Relaxed point defects in Y2Si3O3N4 (P-421m)

Each is one defect in a periodic cell, named by the atoms that it adds and removes. Nearby atoms may have rearranged, and its site needn't be the most stable one. Unless it was free, the lattice is the bulk crystal's, which may come from another functional.

One O vacancy (N32O23Si24Y16, charge +2), loosely relaxed in r2SCAN:
95
Lattice="-7.592 -7.592 0 7.592 -7.592 0 0 -7.592 9.8049" pbc="T T T"
Si 3.783 -11.354 0.06
Si 0.037 -7.605 0.058
Si -4.876 -8.675 0.234
Si 4.894 -6.497 0.225
Si 2.696 -8.695 0.336
Si -2.673 -6.471 0.252
O -3.773 -7.575 0.859
O 3.809 -7.583 0.918
N -1.265 -14.614 0.961
N -3.226 -12.657 0.962
N -4.346 -10.088 1
N -6.288 -8.143 1
N -1.253 -6.98 1.013
N -3.189 -5.054 1.015
N 3.2 -10.108 1.122
N 1.283 -8.188 1.122
O 0.948 -12.395 1.365
O -1.005 -10.444 1.365
O 0.99 -4.755 1.357
O -0.956 -2.812 1.357
Y -1.303 -12.696 2.404
Y 1.162 -10.226 2.359
Y -6.283 -10.082 2.447
Y 5.287 -8.857 2.355
Y 2.533 -6.106 2.356
Y -1.304 -5.1 2.391
Y 2.503 -13.922 2.456
Y -2.532 -8.888 2.458
O -2.921 -14.313 3.489
O -4.774 -8.574 3.539
O -2.801 -6.599 3.496
N -0.441 -16.521 3.856
N 0.601 -13.93 3.866
N 2.486 -11.922 3.871
N -5.13 -11.831 3.855
N -2.541 -10.788 3.865
N 4.991 -10.589 3.923
N -0.534 -8.903 3.872
N 0.808 -6.403 3.925
O -0.063 -11.452 4.004
O -0.148 -3.948 4.048
Si 1.086 -12.504 4.628
Si -1.115 -10.303 4.629
Si 6.491 -10.28 4.643
Si 1.112 -4.901 4.642
Si 0.043 -15.208 4.878
Si 3.784 -11.378 4.866
Si -3.817 -11.348 4.878
Si 0.014 -7.607 4.867
Si -2.728 -14.118 5.108
Si 4.91 -14.072 5.129
Si 2.716 -16.266 5.176
Si 2.65 -8.738 5.584
O -3.82 -15.204 5.811
O 3.821 -15.164 5.794
N -1.299 -14.643 5.836
N -3.249 -12.688 5.836
N 4.415 -12.635 5.847
N -1.242 -6.97 5.844
N 1.301 -15.732 5.94
N -4.344 -10.09 5.939
N 3.17 -10.205 5.992
N 1.181 -8.225 5.997
O -0.974 -17.945 6.277
O -6.552 -12.364 6.277
O 0.963 -12.419 6.266
O -1.031 -10.428 6.267
Y -1.319 -12.71 7.251
Y 6.319 -12.666 7.287
Y 1.312 -17.669 7.355
Y -2.404 -16.441 7.413
Y 2.501 -13.921 7.367
Y -5.052 -13.793 7.414
Y -2.532 -8.889 7.372
Y 1.179 -10.211 7.45
O -4.774 -16.165 8.398
O -2.764 -14.153 8.415
O 4.782 -14.201 8.402
O 2.779 -16.206 8.5
N -2.518 -18.391 8.758
N -0.558 -16.463 8.845
N 0.688 -13.976 8.836
N -7.002 -13.908 8.757
N -5.074 -11.947 8.844
N 2.465 -11.889 8.773
N -2.585 -10.706 8.838
N -0.498 -8.927 8.775
O -0.007 -18.99 8.891
O -0.126 -11.517 8.904
Si 1.078 -20.086 9.534
Si -1.104 -17.904 9.535
Si 1.085 -12.504 9.529
Si -1.113 -10.307 9.53
Si 3.788 -11.354 9.766
Si 0.037 -7.602 9.766

One O vacancy (N32O23Si24Y16, charge +1, atomic moments summing to 0.5 μB), loosely relaxed in r2SCAN:
95
Lattice="-7.592 -7.592 0 7.592 -7.592 0 0 -7.592 9.8049" pbc="T T T"
Si 3.789 -11.366 0.034
Si 0.026 -7.6 0.034
Si 4.894 -6.496 0.245
Si -4.883 -8.682 0.262
Si 2.695 -8.696 0.32
Si -2.684 -6.481 0.25
O -3.779 -7.58 0.885
O 3.805 -7.588 0.923
N -1.27 -14.614 0.987
N -3.225 -12.661 0.987
N -4.354 -10.098 1.018
N -6.298 -8.151 1.019
N -1.259 -6.986 1.007
N -3.193 -5.06 1.009
N 3.203 -10.113 1.091
N 1.278 -8.186 1.091
O 0.97 -12.385 1.365
O -0.993 -10.421 1.365
O 0.995 -4.763 1.354
O -0.964 -2.807 1.356
Y -1.298 -12.689 2.424
Y 1.209 -10.183 2.404
Y 5.238 -8.871 2.387
Y 2.52 -6.153 2.386
Y -1.304 -5.1 2.398
Y 2.506 -13.909 2.466
Y -6.292 -10.093 2.459
Y -2.518 -8.885 2.467
O -2.885 -14.276 3.494
O -4.776 -8.576 3.542
O -2.795 -6.593 3.511
N -0.469 -16.51 3.865
N 0.587 -13.925 3.871
N -5.119 -11.859 3.865
N 2.502 -11.949 3.883
N -2.535 -10.802 3.872
N 5.013 -10.655 3.909
N -0.561 -8.887 3.885
N 0.74 -6.379 3.911
O -0.041 -11.43 4.01
O -0.114 -3.914 4.029
Si 1.091 -12.504 4.633
Si -1.114 -10.299 4.635
Si 6.489 -10.287 4.642
Si 1.105 -4.902 4.641
Si 0.028 -15.202 4.889
Si -3.811 -11.363 4.889
Si 3.782 -11.37 4.893
Si 0.021 -7.607 4.895
Si -2.735 -14.125 5.127
Si 4.911 -14.071 5.145
Si 2.714 -16.269 5.177
Si 2.641 -8.747 5.256
O -3.826 -15.214 5.787
O 3.818 -15.168 5.799
N 1.296 -15.739 5.935
N -1.3 -14.639 5.857
N -3.247 -12.69 5.857
N 4.408 -12.64 5.875
N -4.349 -10.095 5.935
N -1.248 -6.976 5.873
N 3.184 -10.161 5.976
N 1.228 -8.207 5.978
O -0.982 -17.962 6.274
O -6.57 -12.373 6.274
O 0.972 -12.417 6.267
O -1.027 -10.418 6.268
Y -1.311 -12.702 7.27
Y 6.317 -12.665 7.31
Y 1.307 -17.676 7.352
Y -2.492 -16.479 7.379
Y -5.089 -13.881 7.379
Y 2.504 -13.906 7.366
Y 1.257 -10.133 7.396
Y -2.517 -8.888 7.37
O -4.78 -16.171 8.433
O -2.783 -14.173 8.419
O 4.784 -14.2 8.421
O 2.787 -16.198 8.487
N -2.517 -18.4 8.777
N -0.57 -16.455 8.82
N 0.661 -13.953 8.819
N -7.011 -13.908 8.776
N -5.066 -11.959 8.819
N 2.493 -11.913 8.78
N -2.562 -10.732 8.822
N -0.523 -8.899 8.783
O 0.003 -18.979 8.899
O -0.08 -11.471 8.889
Si 1.094 -20.082 9.532
Si -1.1 -17.887 9.533
Si 1.092 -12.491 9.523
Si -1.099 -10.3 9.524
Si -3.8 -18.957 9.786
Si -7.565 -15.19 9.787

One N vacancy (N31O24Si24Y16, charge +3), loosely relaxed in r2SCAN:
95
Lattice="-7.592 -7.592 0 7.592 -7.592 0 0 -7.592 9.8049" pbc="T T T"
Si 0.007 -15.168 0.034
Si 3.784 -11.392 0.007
Si 2.713 -8.687 0.248
Si -2.66 -6.498 0.239
Si 4.902 -6.485 0.25
Si -4.881 -8.701 0.271
O -3.695 -7.668 0.851
O 3.785 -7.564 0.87
N -1.279 -14.587 1.037
N -3.206 -12.636 0.97
N -4.409 -10.13 1.021
N 3.218 -10.106 1.021
N 1.286 -8.164 0.991
N -6.269 -8.104 1.034
N -1.228 -6.977 0.981
N -3.261 -5.117 1.015
O 1.002 -4.796 1.35
O 1.001 -12.424 1.41
O -0.999 -10.377 1.377
O -1.013 -2.794 1.404
Y 2.635 -13.904 2.327
Y 1.217 -10.009 2.335
Y -1.426 -12.575 2.377
Y -6.281 -10.115 2.431
Y 5.051 -8.823 2.415
Y 2.46 -6.296 2.449
Y -1.218 -5.14 2.397
Y -2.48 -8.877 2.501
O 2.708 -8.516 3.445
O -2.82 -14.203 3.499
O -4.768 -8.559 3.523
O -2.688 -6.635 3.529
N -0.553 -16.419 3.853
N -5.133 -11.91 3.865
N -2.472 -10.907 3.912
N 4.966 -10.656 3.893
N -0.514 -8.918 3.913
N 0.535 -6.299 3.883
N 2.592 -12.484 4.008
O -0.09 -3.8 4.01
O 0.112 -11.453 4.069
Si 6.44 -10.259 4.595
Si 1.054 -4.873 4.635
Si -1.065 -10.334 4.656
Si 3.849 -11.548 4.782
Si -3.826 -11.436 4.892
Si 0.015 -7.588 4.917
Si 1.454 -11.784 4.994
Si -2.755 -14.189 5.13
Si 2.594 -8.736 5.053
Si 2.751 -16.264 5.151
Si -0.14 -15.539 5.216
Si 4.964 -14.098 5.169
N 2.561 -10.426 5.465
O -3.626 -15.57 5.687
O 3.793 -15.125 5.795
N 1.336 -15.699 5.921
N -1.252 -14.512 5.872
N -3.379 -12.811 5.888
N 4.596 -12.598 5.885
N -4.335 -10.106 5.894
N 1.344 -8.045 5.941
N -1.261 -7.101 5.96
O -0.968 -17.725 6.22
O -6.638 -12.349 6.273
O -0.984 -10.401 6.292
O 0.939 -12.378 6.394
Y -1.307 -12.63 7.32
Y 1.382 -17.754 7.381
Y -5.105 -13.912 7.36
Y 2.493 -13.886 7.371
Y 6.372 -12.76 7.378
Y -2.513 -8.861 7.378
Y -2.435 -16.4 7.524
Y 1.177 -9.969 7.491
O -4.786 -16.196 8.426
O 2.819 -16.195 8.42
O -2.764 -14.193 8.41
O 4.807 -14.188 8.424
N -2.525 -18.333 8.794
N -0.525 -16.46 8.792
N -7.018 -13.913 8.796
N 0.616 -13.904 8.764
N -5.09 -11.959 8.799
N 2.513 -11.914 8.753
N -2.528 -10.821 8.804
N -0.571 -8.873 8.837
O -0.008 -18.995 8.94
O -0.031 -11.394 8.933
Si -1.085 -17.873 9.538
Si 1.11 -12.473 9.515
Si 1.096 -20.096 9.567
Si -1.123 -10.296 9.578
Si 0.038 -15.161 9.779
Si 3.782 -11.36 9.777

One N vacancy (N31O24Si24Y16, charge -1), loosely relaxed in r2SCAN:
95
Lattice="-7.592 -7.592 0 7.592 -7.592 0 0 -7.592 9.8049" pbc="T T T"
Si 3.788 -11.4 0.018
Si 0.001 -7.586 0.004
Si 4.878 -6.51 0.232
Si -4.878 -8.681 0.287
Si 2.664 -8.715 0.261
Si -2.696 -6.491 0.285
O -3.797 -7.579 0.938
O 3.793 -7.621 0.863
N -1.29 -14.606 0.993
N -3.249 -12.686 0.987
N -4.343 -10.106 1.026
N 3.186 -10.131 1.019
N -6.324 -8.193 1.003
N 1.268 -8.163 1.026
N -1.272 -7.014 1.027
N -3.212 -5.071 1.044
O 0.979 -12.433 1.385
O -1.005 -10.423 1.371
O 1 -4.796 1.356
O -0.999 -2.801 1.372
Y -1.332 -12.691 2.405
Y -6.308 -10.095 2.427
Y -1.282 -5.082 2.441
Y 1.307 -10.176 2.5
Y -2.477 -8.909 2.487
Y 5.07 -8.878 2.459
Y 2.494 -6.323 2.45
Y 2.515 -13.888 2.589
O -2.852 -14.15 3.507
O -4.784 -8.58 3.515
O 2.835 -8.578 3.546
O -2.788 -6.63 3.53
N -0.628 -16.418 3.846
N -5.086 -11.977 3.867
N 2.468 -11.794 3.871
N -2.529 -10.805 3.89
N 5.083 -10.796 3.864
N -0.448 -9.001 3.91
N 0.549 -6.328 3.875
O 0.006 -3.772 4.004
O -0.079 -11.685 4.101
Si -1.06 -10.413 4.646
Si 6.493 -10.25 4.623
Si 1.087 -4.905 4.622
Si 0.066 -15.048 4.729
Si 1.274 -12.635 4.848
Si -3.822 -11.387 4.893
Si 3.813 -11.357 4.888
Si 0.036 -7.641 4.898
Si 2.687 -16.282 5.15
Si -2.677 -14.026 5.135
Si 4.905 -14.112 5.164
Si 2.759 -8.68 5.182
N 1.227 -15.802 5.82
O -3.681 -15.205 5.801
O 3.818 -15.223 5.802
N -1.163 -14.375 5.771
N -3.287 -12.662 5.926
N 4.425 -12.657 5.866
N -4.407 -10.118 5.9
N 3.281 -10.093 5.949
N 1.345 -8.123 5.925
N -1.265 -7.072 5.894
O -0.999 -17.954 6.26
O -6.613 -12.396 6.257
O -1.061 -10.39 6.286
O 0.946 -12.125 6.425
Y 2.425 -13.853 7.207
Y 1.257 -17.661 7.293
Y 6.321 -12.713 7.32
Y -1.283 -12.625 7.323
Y -2.513 -16.509 7.391
Y -5.052 -13.885 7.357
Y 1.3 -10.07 7.365
Y -2.53 -8.894 7.362
O 2.757 -16.23 8.43
O 4.808 -14.201 8.406
O -4.745 -16.165 8.459
O -2.782 -14.188 8.452
N -2.509 -18.418 8.791
N -0.585 -16.466 8.804
N -7.021 -13.922 8.776
N 0.565 -13.906 8.78
N -5.059 -12.016 8.814
N 2.509 -11.924 8.778
N -2.537 -10.805 8.809
N -0.594 -8.871 8.786
O 0.016 -18.99 8.913
O -0.013 -11.382 8.93
Si 1.104 -20.111 9.55
Si -1.088 -17.898 9.542
Si 1.103 -12.487 9.519
Si -1.111 -10.287 9.544
Si 3.787 -11.389 9.795
Si -0.006 -7.6 9.796

One N vacancy (N31O24Si24Y16, charge +2, atomic moments summing to 0.5 μB), loosely relaxed in r2SCAN:
95
Lattice="-7.592 -7.592 0 7.592 -7.592 0 0 -7.592 9.8049" pbc="T T T"
Si 0 -15.181 0.024
Si 3.776 -11.4 0.004
Si -4.881 -8.709 0.269
Si 2.711 -8.682 0.251
Si -2.673 -6.498 0.255
Si 4.91 -6.485 0.251
O -3.73 -7.646 0.867
O 3.795 -7.569 0.874
N -1.278 -14.605 1.038
N -3.177 -12.635 0.978
N -4.396 -10.129 1.031
N 3.195 -10.112 1.009
N -6.287 -8.142 1.021
N 1.294 -8.142 1.008
N -1.244 -6.998 0.997
N -3.255 -5.107 1.021
O 0.985 -12.437 1.403
O -0.985 -10.378 1.386
O 0.992 -4.798 1.355
O -1.023 -2.811 1.392
Y 1.226 -10.018 2.337
Y 2.569 -13.942 2.377
Y -1.371 -12.623 2.411
Y -6.304 -10.114 2.439
Y 5.081 -8.832 2.438
Y -1.236 -5.135 2.404
Y -2.494 -8.886 2.497
Y 2.468 -6.299 2.454
O -2.84 -14.215 3.503
O -4.756 -8.57 3.523
O 2.701 -8.524 3.458
O -2.704 -6.634 3.538
N -0.545 -16.435 3.849
N 2.618 -12.402 3.946
N -5.127 -11.918 3.865
N -2.467 -10.921 3.919
N 4.989 -10.626 3.946
N -0.539 -8.905 3.915
N 0.535 -6.301 3.88
O -0.085 -3.801 4.013
O 0.129 -11.42 4.068
Si 6.479 -10.232 4.646
Si 1.057 -4.876 4.631
Si -1.067 -10.329 4.656
Si 3.853 -11.52 4.796
Si 0.001 -15.211 4.92
Si -3.826 -11.441 4.899
Si 0.003 -7.582 4.918
Si 1.469 -11.789 4.976
Si -2.749 -14.189 5.137
Si 2.585 -8.736 5.068
Si 2.733 -16.267 5.157
Si 4.948 -14.096 5.175
N 2.564 -10.417 5.501
O -3.648 -15.554 5.707
O 3.796 -15.141 5.801
N 1.306 -15.719 5.894
N -1.252 -14.524 5.858
N -3.389 -12.816 5.897
N 4.545 -12.611 5.897
N -4.336 -10.108 5.896
N 1.326 -8.046 5.944
N -1.267 -7.08 5.96
O -0.969 -17.883 6.275
O -6.624 -12.367 6.269
O -0.978 -10.407 6.292
O 0.959 -12.398 6.374
Y 1.322 -17.716 7.341
Y -1.297 -12.662 7.306
Y -5.101 -13.919 7.364
Y 2.484 -13.909 7.373
Y 6.36 -12.716 7.353
Y -2.516 -8.867 7.379
Y -2.349 -16.39 7.469
Y 1.181 -9.971 7.487
O -4.789 -16.2 8.427
O 2.804 -16.18 8.422
O -2.753 -14.204 8.422
O 4.807 -14.186 8.426
N -2.524 -18.316 8.799
N -0.5 -16.469 8.807
N -7.028 -13.922 8.792
N 0.601 -13.903 8.773
N -5.089 -11.981 8.798
N 2.518 -11.927 8.772
N -2.541 -10.82 8.797
N -0.582 -8.881 8.826
O -0.009 -18.999 8.94
O -0.029 -11.395 8.925
Si 1.106 -12.474 9.522
Si 1.092 -20.106 9.56
Si -1.082 -17.877 9.55
Si -1.132 -10.305 9.567
Si -3.797 -18.953 9.789
Si 0.035 -15.161 9.797

One Y vacancy (N32O24Si24Y15, charge -3), relaxed in r2SCAN:
95
Lattice="-7.592 -7.592 0 7.592 -7.592 0 0 -7.592 9.8049" pbc="T T T"
Si -4.926 -8.727 0.244
Si 2.709 -8.685 0.32
Si -2.725 -6.526 0.263
Si 4.916 -6.477 0.292
N 3.471 -10.039 0.93
N 1.354 -7.925 0.931
O -3.827 -7.629 0.888
O 3.832 -7.561 0.93
N -1.244 -14.564 1.013
N -3.169 -12.636 1.012
N -4.434 -10.157 0.974
N -6.355 -8.232 0.976
N -1.301 -7.038 1.002
N -3.238 -5.103 1.003
O 1.006 -12.591 1.344
O -1.197 -10.387 1.344
O 0.964 -4.798 1.348
O -0.994 -2.84 1.349
Y -1.195 -12.589 2.432
Y -6.325 -10.128 2.401
Y 5.012 -8.917 2.439
Y 2.477 -6.38 2.438
Y -1.308 -5.111 2.425
Y 2.481 -13.874 2.481
Y -2.481 -8.91 2.483
O -4.786 -8.587 3.523
O 2.974 -8.418 3.522
O -2.736 -14.127 3.551
O -2.733 -6.534 3.578
N -0.566 -16.475 3.876
N 0.458 -13.863 3.89
N -5.082 -11.96 3.876
N -2.472 -10.934 3.89
N 5.069 -10.839 3.899
N 0.553 -6.325 3.898
O -0.011 -3.812 3.99
N 2.631 -12.296 4.053
O 0.116 -11.276 4.06
N -0.901 -8.763 4.051
Si 1.091 -12.475 4.639
Si -1.083 -10.302 4.64
Si 6.492 -10.294 4.622
Si 1.099 -4.903 4.621
Si -0.026 -15.177 4.887
Si -3.785 -11.419 4.887
Si 3.812 -11.444 4.925
Si -0.052 -7.582 4.924
Si 2.701 -8.691 5.082
Si 2.712 -16.272 5.155
Si -2.702 -14.094 5.174
Si 4.937 -14.048 5.212
O -3.807 -15.199 5.831
O 3.818 -15.167 5.793
N 3.181 -10.129 5.845
N 1.264 -8.21 5.845
N 1.287 -15.74 5.891
N -1.298 -14.655 5.942
N -3.262 -12.69 5.943
N -4.352 -10.106 5.89
N 4.455 -12.632 6.005
N -1.239 -6.938 6.004
O -0.972 -17.97 6.259
O -6.577 -12.368 6.259
O 0.97 -12.385 6.294
O -0.993 -10.422 6.295
Y 1.29 -10.103 7.242
Y -1.268 -12.662 7.337
Y 1.307 -17.677 7.365
Y -2.492 -16.46 7.351
Y -5.069 -13.886 7.35
Y 2.499 -13.898 7.362
Y 6.315 -12.672 7.387
Y -2.508 -8.893 7.364
O -4.82 -16.211 8.412
O 2.801 -16.187 8.44
O -2.84 -14.233 8.436
O 4.794 -14.193 8.458
N -6.977 -13.929 8.75
N 0.426 -13.831 8.724
N -2.437 -10.97 8.725
N -2.537 -18.367 8.75
N -0.538 -16.469 8.787
N 2.562 -12.082 8.799
N -5.076 -11.932 8.787
N -0.69 -8.832 8.801
O 0.124 -11.271 8.902
O -0.013 -18.997 8.96
Si 1.117 -20.104 9.548
Si -1.119 -17.868 9.548
Si 1.093 -12.491 9.52
Si -1.097 -10.302 9.521
Si 0.006 -15.151 9.787
Si 7.574 -15.173 9.793
Si -3.758 -11.388 9.787
Si 3.812 -11.411 9.791

One Y vacancy (N32O24Si24Y15, charge -2, atomic moments summing to 0.7 μB), loosely relaxed in r2SCAN:
95
Lattice="-7.592 -7.592 0 7.592 -7.592 0 0 -7.592 9.8049" pbc="T T T"
Si -4.926 -8.726 0.249
Si 2.723 -8.668 0.27
Si -2.728 -6.53 0.268
Si 4.921 -6.474 0.283
N 3.441 -10.046 0.91
N 1.345 -7.957 0.913
O -3.825 -7.629 0.892
O 3.822 -7.571 0.9
N -1.253 -14.582 1.018
N -3.185 -12.646 1.016
N -4.433 -10.157 0.981
N -6.353 -8.228 0.984
N -1.298 -7.034 1.003
N -3.237 -5.101 1.004
O 1.003 -12.591 1.342
O -1.197 -10.39 1.343
O 0.978 -4.804 1.356
O -0.999 -2.825 1.357
Y -1.187 -12.581 2.433
Y -6.315 -10.118 2.408
Y -1.303 -5.106 2.434
Y 2.475 -13.884 2.493
Y -2.492 -8.918 2.493
Y 5.056 -8.862 2.49
Y 2.527 -6.341 2.487
O -4.788 -8.591 3.525
O 2.975 -8.419 3.514
O -2.741 -14.134 3.556
O -2.731 -6.531 3.569
N -0.574 -16.466 3.89
N 0.459 -13.864 3.891
N -5.073 -11.968 3.888
N -2.471 -10.937 3.891
N 5.071 -10.829 3.895
N 0.563 -6.323 3.892
N 2.63 -12.287 4.043
O -0.002 -3.804 3.994
O 0.116 -11.276 4.061
N -0.9 -8.764 4.051
Si 1.093 -12.472 4.636
Si -1.082 -10.303 4.64
Si 6.492 -10.295 4.628
Si 1.099 -4.902 4.627
Si -0.021 -15.17 4.898
Si -3.779 -11.416 4.897
Si 3.812 -11.44 4.919
Si -0.048 -7.58 4.92
Si 2.7 -8.693 5.078
Si 2.715 -16.27 5.158
Si -2.7 -14.092 5.184
Si 4.94 -14.043 5.202
O -3.806 -15.2 5.827
O 3.823 -15.164 5.785
N 3.182 -10.127 5.845
N 1.266 -8.208 5.845
N 1.289 -15.743 5.895
N -4.351 -10.104 5.894
N -1.292 -14.641 5.951
N -3.253 -12.686 5.953
N 4.455 -12.629 5.998
N -1.235 -6.932 5.996
O -0.971 -17.971 6.263
O -6.576 -12.365 6.263
O 0.965 -12.39 6.294
O -0.998 -10.431 6.297
Y 1.294 -17.69 7.34
Y -2.513 -16.478 7.348
Y -5.087 -13.907 7.347
Y 2.52 -13.872 7.33
Y -1.276 -12.67 7.33
Y 1.287 -10.108 7.25
Y -2.48 -8.871 7.335
Y 6.315 -12.669 7.377
O -4.817 -16.21 8.416
O 2.808 -16.181 8.422
O -2.833 -14.225 8.44
O 4.801 -14.186 8.453
N -2.542 -18.381 8.749
N -6.991 -13.934 8.748
N -0.554 -16.48 8.784
N 0.489 -13.87 8.751
N 2.551 -12.059 8.794
N -5.088 -11.945 8.784
N -2.475 -10.903 8.754
N -0.663 -8.843 8.794
O 0.075 -11.319 8.902
O -0.013 -18.997 8.957
Si 1.102 -20.114 9.545
Si -1.129 -17.882 9.546
Si 1.1 -12.49 9.53
Si -1.095 -10.293 9.532
Si -0.036 -15.166 9.769
Si 7.577 -15.178 9.795
Si -3.773 -11.432 9.769
Si 3.806 -11.409 9.794

One Si vacancy (N32O24Si23Y16, charge -4), loosely relaxed in r2SCAN:
95
Lattice="-7.592 -7.592 0 7.592 -7.592 0 0 -7.592 9.8049" pbc="T T T"
Si 0 -15.174 0.001
Si -3.786 -11.388 0.001
Si 3.804 -11.35 0.086
Si 0.039 -7.583 0.087
Si -2.74 -6.537 0.238
Si -4.933 -8.728 0.264
Si 4.881 -6.507 0.316
O -3.833 -7.632 0.885
N -1.216 -14.53 0.994
N -3.145 -12.605 0.996
N -4.415 -10.139 1.014
N -6.341 -8.206 1.016
O 3.846 -7.546 0.972
N -1.347 -7.041 0.997
N -3.246 -5.144 0.996
N 3.386 -10.241 1.242
N 1.151 -8.003 1.24
O 0.955 -4.776 1.344
O -0.979 -2.843 1.345
O 1.023 -12.408 1.359
O -1.017 -10.367 1.36
Y 1.464 -9.925 2.155
Y 4.904 -8.972 2.305
Y 2.419 -6.484 2.302
Y -1.272 -12.662 2.433
Y -6.331 -10.128 2.45
Y -1.313 -5.111 2.404
Y 2.513 -13.869 2.472
Y -2.48 -8.875 2.474
O -2.782 -14.171 3.546
O -4.776 -8.574 3.5
O -2.746 -6.542 3.55
O 2.795 -8.595 3.552
N -0.543 -16.486 3.86
N 0.457 -13.851 3.868
N -5.096 -11.931 3.859
N -2.463 -10.93 3.868
N 5.051 -10.827 3.903
N 0.565 -6.339 3.901
N 2.594 -12.187 4
O 0.147 -11.241 3.999
N -0.798 -8.794 4
O -0.037 -3.835 4.005
Si 1.083 -12.481 4.644
Si -1.093 -10.304 4.645
Si 6.476 -10.284 4.614
Si 1.107 -4.914 4.613
Si -0.024 -15.186 4.863
Si -3.798 -11.412 4.863
Si 3.814 -11.43 4.933
Si -0.04 -7.573 4.932
Si 2.713 -16.268 5.14
Si -2.713 -14.102 5.157
Si 4.932 -14.048 5.19
Si 2.672 -8.717 5.167
O 3.824 -15.16 5.72
O -3.819 -15.209 5.805
N 1.289 -15.714 5.855
N -1.3 -14.645 5.92
N -3.256 -12.689 5.92
N -4.327 -10.1 5.855
N 3.174 -10.146 5.903
N 1.244 -8.212 5.904
N 4.44 -12.641 5.979
N -1.25 -6.944 5.976
O -1.047 -17.961 6.251
O -6.569 -12.439 6.251
O 0.932 -12.391 6.279
O -1.002 -10.457 6.28
Y -1.288 -12.679 7.336
Y 6.326 -12.655 7.348
Y 1.266 -10.122 7.309
Y -2.466 -16.465 7.352
Y 2.534 -14.005 7.441
Y -5.078 -13.858 7.35
Y -2.618 -8.856 7.444
Y 1.477 -17.505 7.543
O 2.912 -16.069 8.107
O -4.83 -16.217 8.434
O -2.844 -14.233 8.408
O 4.849 -14.13 8.46
N -2.535 -18.319 8.792
N -0.516 -16.45 8.81
N -6.932 -13.924 8.79
N 0.519 -13.892 8.793
N 2.533 -11.989 8.796
N -5.061 -11.907 8.809
N -2.504 -10.869 8.793
N -0.601 -8.856 8.798
O -0.014 -18.995 8.936
O 0.029 -11.359 8.875
Si 1.124 -20.075 9.537
Si -1.094 -17.857 9.538
Si 1.096 -12.489 9.521
Si -1.1 -10.293 9.522

One Si vacancy (N32O24Si23Y16, charge -3, atomic moments summing to 0.7 μB), loosely relaxed in r2SCAN:
95
Lattice="-7.592 -7.592 0 7.592 -7.592 0 0 -7.592 9.8049" pbc="T T T"
Si -0.002 -15.176 0.004
Si -3.789 -11.39 0.003
Si 3.802 -11.361 0.049
Si 0.03 -7.587 0.051
Si -4.917 -8.713 0.265
Si -2.718 -6.515 0.252
Si 4.859 -6.53 0.314
O -3.814 -7.612 0.889
N -1.243 -14.567 1.007
N -3.181 -12.632 1.007
N -4.4 -10.127 1.015
N -6.33 -8.193 1.016
O 3.814 -7.577 0.968
N -1.311 -7.025 1.008
N -3.227 -5.108 1.008
N 3.331 -10.244 1.239
N 1.147 -8.058 1.24
O 0.969 -4.78 1.348
O -0.983 -2.829 1.349
O 1.016 -12.4 1.362
O -1.009 -10.376 1.363
Y 1.413 -9.974 2.261
Y 4.964 -8.906 2.35
Y 2.483 -6.425 2.347
Y -1.274 -12.665 2.425
Y -6.323 -10.12 2.437
Y -1.297 -5.096 2.418
Y 2.504 -13.882 2.474
Y -2.493 -8.884 2.475
O -2.802 -14.19 3.546
O -4.777 -8.575 3.495
O -2.753 -6.548 3.538
O 2.799 -8.591 3.559
N -0.564 -16.476 3.854
N 0.468 -13.858 3.863
N -5.087 -11.952 3.853
N -2.47 -10.92 3.864
N 5.048 -10.816 3.887
N 0.575 -6.341 3.885
N 2.581 -12.147 3.973
O 0.125 -11.263 3.999
N -0.759 -8.807 3.975
O -0.027 -3.824 4.008
Si 1.085 -12.485 4.643
Si -1.097 -10.304 4.644
Si 6.473 -10.282 4.613
Si 1.108 -4.916 4.612
Si -0.024 -15.186 4.862
Si -3.798 -11.413 4.863
Si 3.811 -11.421 4.926
Si -0.032 -7.576 4.925
Si 2.711 -16.27 5.134
Si -2.715 -14.104 5.163
Si 4.929 -14.051 5.178
Si 2.676 -8.712 5.176
O 3.821 -15.163 5.715
N 1.285 -15.723 5.848
O -3.816 -15.206 5.816
N -4.335 -10.104 5.849
N -1.296 -14.637 5.917
N -3.249 -12.685 5.917
N 3.18 -10.142 5.908
N 1.247 -8.205 5.908
N 4.437 -12.641 5.96
N -1.251 -6.946 5.958
O -1.051 -17.96 6.249
O -6.569 -12.443 6.248
O 0.937 -12.396 6.276
O -1.006 -10.453 6.277
Y -1.288 -12.678 7.324
Y 6.322 -12.659 7.345
Y 1.267 -10.122 7.322
Y -2.479 -16.474 7.358
Y 2.539 -14.005 7.437
Y -5.087 -13.869 7.356
Y -2.617 -8.85 7.437
Y 1.461 -17.519 7.511
O 2.898 -16.084 8.107
O -4.813 -16.201 8.436
O -2.82 -14.21 8.423
O 4.839 -14.141 8.46
N -2.528 -18.34 8.798
N -0.529 -16.452 8.806
N -6.952 -13.917 8.796
N 0.558 -13.908 8.8
N 2.528 -11.969 8.791
N -5.064 -11.919 8.805
N -2.519 -10.829 8.8
N -0.582 -8.86 8.792
O -0.005 -18.986 8.926
O 0.006 -11.382 8.882
Si 1.116 -20.073 9.538
Si -1.09 -17.865 9.539
Si 1.103 -12.487 9.524
Si -1.098 -10.285 9.525
